Relaxed surfaces of Au3Cs (R-3m)

Miller indices refer to the conventional cell with roughly a = 4.7 Å, c = 17.9 Å. A slab's termination, or an adsorbate's site, needn't be the most stable one. Unless it was free, the lattice is the bulk crystal's, which may come from another functional.

A (0001) slab (18 Au and 6 Cs atoms), relaxed in r2SCAN+rVV10:
24
Lattice="4.7516 0 0 0 8.2301 0 0 0 34.9624" pbc="T T F"
Cs 0 8.024 8.508
Au 0 2.636 10.984
Au 2.376 4.022 11.134
Au 2.376 6.774 11.118
Au 0 5.397 11.243
Au 2.376 1.282 11.301
Au 0 8.144 11.711
Cs 0 2.809 14.294
Cs 2.376 6.8 14.433
Au 2.376 1.368 17.218
Au 0 5.49 17.333
Au 0 0 17.481
Au 2.376 4.115 17.481
Au 0 2.74 17.629
Au 2.376 6.862 17.745
Cs 2.376 1.43 20.529
Cs 0 5.421 20.668
Au 0 0.086 23.251
Au 0 2.833 23.72
Au 2.376 6.948 23.661
Au 2.376 1.456 23.844
Au 2.376 4.209 23.829
Au 0 5.594 23.978
Cs 0 0.206 26.455

A (0001) slab (9 Au and 3 Cs atoms), relaxed in r2SCAN+rVV10 with the first 4 atoms held:
12
Lattice="4.7516 0 0 -2.3758 4.115 0 0 0 32.0739" pbc="T T F"
Cs 0 2.743 14.384
Au 2.376 1.372 17.273
Au 0 0 17.481
Au 0 2.743 17.69
Cs 0 0 8.444
Au 0 2.743 11.02
Au 2.376 1.372 11.278
Au 0 0 11.644
Cs 2.376 1.372 20.57
Au 0 0 23.64
Au 0 2.743 23.64
Au 2.376 1.372 23.831

A (10-14) slab (15 Au and 5 Cs atoms), relaxed in r2SCAN+rVV10:
20
Lattice="4.7516 0 0 0 8.2747 0 0 0 30.4784" pbc="T T F"
Au 0 4.186 8.619
Cs 2.376 1.4 8.675
Au 2.376 5.321 9.24
Au 0 6.631 9.932
Au 2.376 7.355 11.131
Au 0 0.067 12.094
Cs 0 4.148 12.158
Au 2.376 1.079 13.042
Au 0 1.655 14.342
Au 2.376 2.729 15.239
Cs 2.376 6.866 15.239
Au 0 3.803 16.136
Au 2.376 4.378 17.436
Cs 0 1.309 18.321
Au 0 5.39 18.384
Au 2.376 6.377 19.347
Au 0 7.101 20.547
Au 2.376 0.136 21.239
Cs 2.376 4.057 21.803
Au 0 1.271 21.859

A (10-17) slab (42 Au and 14 Cs atoms), relaxed in r2SCAN+rVV10:
56
Lattice="9.5033 0 0 -2.3758 11.4263 0 0 0 31.9951" pbc="T T F"
Cs -0.005 2.766 7.313
Au 0.009 11.048 9.254
Au 4.74 11.051 9.252
Au 4.749 0.897 9.564
Au -0.001 0.726 9.887
Au 2.373 2.28 9.993
Au 7.125 2.279 9.999
Cs 7.113 8.34 10.087
Cs 2.383 8.412 10.091
Au 4.749 3.46 10.669
Au -0.002 3.385 10.811
Au 2.375 4.633 11.393
Au 7.124 4.623 11.412
Au -0.002 5.884 11.989
Au 4.75 5.88 11.992
Cs 2.462 0.417 12.74
Cs 7.047 0.407 12.745
Au 2.374 6.798 13.061
Au 7.126 6.788 13.078
Au -0.002 7.983 13.782
Au 4.751 7.97 13.798
Au 2.376 9.167 14.463
Au 7.125 9.175 14.45
Cs 0.007 4.02 14.723
Cs 4.744 4.044 14.745
Au -0.003 10.099 15.549
Au 4.754 10.092 15.562
Au -0.001 0.011 15.98
Au 2.377 11.415 16.015
Au 2.379 1.327 16.446
Au 7.125 1.335 16.433
Cs 2.369 7.406 17.272
Cs 7.135 7.382 17.251
Au 0 2.26 17.533
Au 4.754 2.251 17.545
Au 2.377 3.443 18.214
Au 7.129 3.456 18.197
Au 0.002 4.628 18.935
Au 4.753 4.638 18.917
Cs -0.086 11.009 19.255
Cs 4.832 11.019 19.251
Au 2.378 5.542 20.006
Au 7.129 5.547 20.003
Au 0.001 6.793 20.602
Au 4.755 6.804 20.583
Au 2.377 8.042 21.184
Au 7.13 7.967 21.327
Cs -0.008 3.014 21.904
Cs 4.766 3.087 21.908
Au 0.002 9.146 22.002
Au 4.754 9.147 21.996
Au 2.377 10.701 22.108
Au 7.13 10.53 22.431
Au 2.367 0.379 22.741
Au 7.14 0.375 22.743
Cs 2.381 8.66 24.682

A (01-18) slab (42 Au and 14 Cs atoms), relaxed in r2SCAN+rVV10:
56
Lattice="9.5033 0 0 0 12.601 0 0 0 30.5396" pbc="T T F"
Cs 6.823 8.278 7.461
Au 9.488 0.203 8.934
Au 2.381 11.608 9.234
Au 7.085 11.624 9.271
Au 9.479 10.089 9.401
Au 4.737 10.322 9.55
Cs 2.315 2.747 10.082
Au 2.384 8.987 10.133
Cs 7.083 2.625 10.2
Au 7.105 9.161 10.558
Au 9.491 7.746 10.771
Au 4.74 7.811 10.848
Au 2.37 6.464 11.251
Au 7.11 6.473 11.287
Au 4.742 5.386 12.145
Au 9.495 5.388 12.139
Cs 0.058 11.644 12.303
Cs 4.661 11.731 12.412
Au 2.37 4.332 13.044
Au 7.12 4.339 13.069
Au 4.746 2.955 13.442
Au 9.498 2.977 13.459
Cs 2.375 8.136 14.13
Cs 7.137 8.074 14.22
Au 2.375 1.884 14.317
Au 7.121 1.857 14.275
Au 9.499 0.757 15.107
Au 4.757 0.809 15.211
Au 7.123 11.908 15.329
Au 2.38 11.961 15.433
Au 0.001 10.834 16.222
Cs 4.742 4.644 16.32
Au 4.758 10.86 16.265
Cs 0.001 4.582 16.409
Au 2.381 9.741 17.08
Au 7.134 9.763 17.098
Au 0.006 8.386 17.495
Au 4.759 8.379 17.471
Cs 7.218 0.987 18.128
Cs 2.318 1.074 18.237
Au 2.384 7.33 18.401
Au 7.137 7.332 18.395
Au 4.769 6.245 19.253
Au 0.006 6.254 19.289
Au 7.14 4.907 19.692
Au 2.388 4.972 19.768
Au 4.775 3.557 19.982
Cs 4.796 10.093 20.34
Au 9.495 3.731 20.406
Cs 0.061 9.971 20.458
Au 7.142 2.396 20.989
Au 2.4 2.628 21.138
Au 4.794 1.094 21.268
Au 9.498 1.11 21.306
Au 2.392 12.515 21.605
Cs 5.056 4.44 23.078
